Relaxed surfaces of Sr2Ca7N6 (Cm)

Miller indices refer to the conventional cell with roughly a = 15.4 Å, b = 3.9 Å, c = 9.3 Å, beta = 99.9°. A slab's termination, or an adsorbate's site, needn't be the most stable one. Unless it was free, the lattice is the bulk crystal's, which may come from another functional.

A (20-1) slab (14 Ca, 12 N and 4 Sr atoms), relaxed in r2SCAN with the first 12 atoms held:
30
Lattice="3.8608 0 0 1.9304 11.0081 0 0 0 27.2177" pbc="T T F"
Ca 3.861 6.105 11.627
N 1.93 4.656 11.688
N 3.861 8.585 11.892
N 3.861 1.01 12.207
Ca 1.93 9.753 12.837
Ca 1.93 1.963 13.129
Ca 1.93 4.845 14.089
Ca 3.861 8.04 14.346
N 3.861 5.784 15.115
N 1.93 9.246 15.223
Ca 3.861 0.82 15.502
N 1.93 2.29 15.507
Ca 3.861 1.236 7.902
Ca 3.861 8.618 7.906
N 1.93 9.815 8.67
N 1.93 2.219 8.885
Ca 1.93 5.104 8.914
N 3.861 6.524 9.176
Ca 1.93 8.029 10.274
Sr 3.861 10.993 10.372
Sr 3.861 3.058 10.658
Ca 3.861 3.796 16.491
Sr 1.93 6.754 16.849
Sr 3.861 9.849 16.949
N 3.861 0.383 18.012
N 1.93 4.52 18.238
Ca 1.93 1.85 18.25
N 3.861 7.937 18.67
Ca 3.861 5.49 19.264
Ca 1.93 9.142 19.389

A (010) slab (42 Ca, 36 N and 12 Sr atoms), relaxed in r2SCAN with the first 30 atoms held:
90
Lattice="9.3654 0 0 2.633 15.019 0 0 0 25.052" pbc="T T F"
N 1.91 0.489 11.561
Sr 6.975 1.85 11.561
Ca 0.786 2.59 11.561
Ca 4.056 3.258 11.561
N 2.062 4.756 11.561
N 5.514 5.328 11.561
Ca 7.376 6.844 11.561
Sr 1.343 7.436 11.561
Ca 4.614 8.108 11.561
N 6.39 9.734 11.561
N 9.988 10.281 11.561
Ca 7.909 11.838 11.561
Ca 11.245 12.371 11.561
Ca 5.008 13.174 11.561
N 10.018 14.377 11.561
Ca 3.297 0.598 13.491
N 5.074 2.225 13.491
N 8.672 2.771 13.491
Ca 6.593 4.329 13.491
Ca 9.928 4.861 13.491
Ca 3.691 5.664 13.491
N 8.701 6.867 13.491
N 3.227 7.998 13.491
Sr 8.292 9.36 13.491
Ca 2.102 10.099 13.491
Ca 5.372 10.768 13.491
N 3.378 12.265 13.491
N 6.831 12.837 13.491
Ca 8.692 14.353 13.491
Sr 2.66 14.946 13.491
Ca 7.989 10.622 6.878
Ca 4.13 3.975 7.425
Ca 11.032 12.353 7.557
Ca 1.049 2.576 7.654
Ca 7.368 6.974 7.713
Ca 4.615 7.924 7.747
Sr 6.891 1.662 7.792
N 6.512 9.234 7.847
N 9.973 10.101 7.761
Sr 1.346 7.372 7.86
N 10.063 14.352 7.926
N 1.965 0.539 8.008
N 2.092 4.783 7.952
N 5.479 5.747 7.992
Ca 5.095 13.349 8.051
N 5.096 2.534 9.45
N 3.337 12.213 9.407
N 8.674 2.705 9.457
Ca 5.439 10.685 9.533
Sr 2.634 14.978 9.51
Ca 6.589 4.401 9.578
Ca 9.889 4.798 9.648
N 8.773 6.865 9.579
N 3.175 7.995 9.603
Ca 2.134 10.116 9.578
Ca 8.682 13.961 9.584
Ca 3.389 0.848 9.655
Sr 8.341 9.367 9.73
N 6.663 12.755 9.733
Ca 3.67 5.642 9.795
Sr 7.025 1.857 15.322
N 5.346 5.246 15.319
Ca 4.986 13.152 15.257
N 1.858 0.486 15.449
Ca 4.706 8.357 15.397
Ca 11.205 12.307 15.404
Ca 0.818 2.607 15.474
Ca 4.123 3.176 15.519
Ca 7.365 6.452 15.468
Sr 1.317 7.468 15.542
Ca 7.905 11.91 15.474
N 10.09 14.374 15.473
N 2.02 4.703 15.645
N 6.413 10.044 15.602
N 9.991 10.214 15.595
Ca 3.778 5.84 17.001
N 3.281 8.048 17.044
N 8.746 6.842 17.126
N 3.408 12.293 17.1
N 6.796 13.257 17.06
N 5.195 1.725 17.205
Sr 2.662 14.881 17.192
Ca 3.298 0.415 17.305
N 8.656 2.592 17.291
Sr 8.207 9.172 17.26
Ca 8.684 14.483 17.339
Ca 2.365 10.085 17.398
Ca 9.716 4.843 17.495
Ca 5.447 11.485 17.627
Ca 6.673 3.112 18.174

A (100) slab (28 Ca, 24 N and 8 Sr atoms), relaxed in r2SCAN with the first 28 atoms held:
60
Lattice="7.7216 0 0 0 9.3654 0 0 0 30.419" pbc="T T F"
N 1.93 0.694 12.365
N 5.791 0.694 12.365
Ca 0 8.58 12.547
Ca 3.861 8.58 12.547
N 1.93 4.292 12.912
N 5.791 4.292 12.912
Sr 0 2.39 13.286
Sr 3.861 2.39 13.286
Ca 1.93 6.068 14.538
Ca 5.791 6.068 14.538
N 0 7.455 14.647
N 3.861 7.455 14.647
Sr 1.93 9.339 15.209
Sr 5.791 9.339 15.209
N 0 1.98 15.779
N 3.861 1.98 15.779
Ca 1.93 3.306 15.802
Ca 5.791 3.306 15.802
Ca 0 6.991 16.981
Ca 3.861 6.991 16.981
N 1.93 5.168 17.318
N 5.791 5.168 17.318
Ca 0 0.754 17.784
Ca 3.861 0.754 17.784
N 1.93 8.62 17.89
N 5.791 8.62 17.89
Ca 0 4.089 18.317
Ca 3.861 4.089 18.317
Sr 0 9.057 7.846
Ca 0 2.776 8.138
Ca 3.861 2.218 8.172
N 1.743 1.306 8.587
N 5.979 1.306 8.587
Ca 1.977 5.768 9.545
Ca 5.745 5.768 9.545
N 3.861 3.98 9.86
N 0 4.174 9.942
N 0 7.568 9.991
Ca 2.058 8.945 10.186
Ca 5.664 8.945 10.186
N 3.861 7.28 10.485
Ca 1.901 2.749 10.684
Ca 5.821 2.749 10.684
Ca 3.861 5.276 11.934
Ca 0 5.305 11.968
Ca 1.906 6.617 19.507
Ca 5.816 6.617 19.507
N 3.861 2.042 19.794
Ca 2.049 0.384 20.103
Ca 5.673 0.384 20.103
N 0 1.719 20.336
N 0 5.237 20.31
N 3.861 5.438 20.39
Sr 1.983 3.578 20.916
Sr 5.738 3.578 20.916
N 1.745 8.081 21.714
N 5.977 8.081 21.714
Ca 0 6.626 22.108
Ca 3.861 7.173 22.08
Sr 0 0.295 22.489

A (201) slab (14 Ca, 12 N and 4 Sr atoms), relaxed in r2SCAN with the first 12 atoms held:
30
Lattice="3.8608 0 0 -1.9304 13.0574 0 0 0 25.8626" pbc="T T F"
Sr 0 0.891 11.555
N 1.93 8.636 11.738
N 0 12.031 11.777
Ca 0 6.78 11.932
Ca 1.93 10.925 12.776
Ca 1.93 3.087 13.086
N 1.93 5.482 13.256
N 0 1.99 13.829
Ca 1.93 7.866 14.11
Sr 1.93 0.02 14.518
Ca 0 5.175 14.693
N 1.93 11.213 15.142
Ca 1.93 10.795 7.555
N 0 9.771 8.433
N 1.93 12.996 8.376
Ca 0 2.178 8.742
Sr 1.93 7.663 8.927
Ca 0 12.584 9.405
N 0 6.01 9.794
N 1.93 2.3 10.223
Ca 1.93 4.679 10.261
Ca 0 9.721 10.75
N 0 7.553 15.567
Ca 0 9.931 15.872
Ca 0 2.271 16.075
N 1.93 1.045 17.046
Sr 1.93 6.528 17.089
N 0 4.365 17.254
Ca 1.93 12.642 17.384
Ca 1.93 3.313 18.161
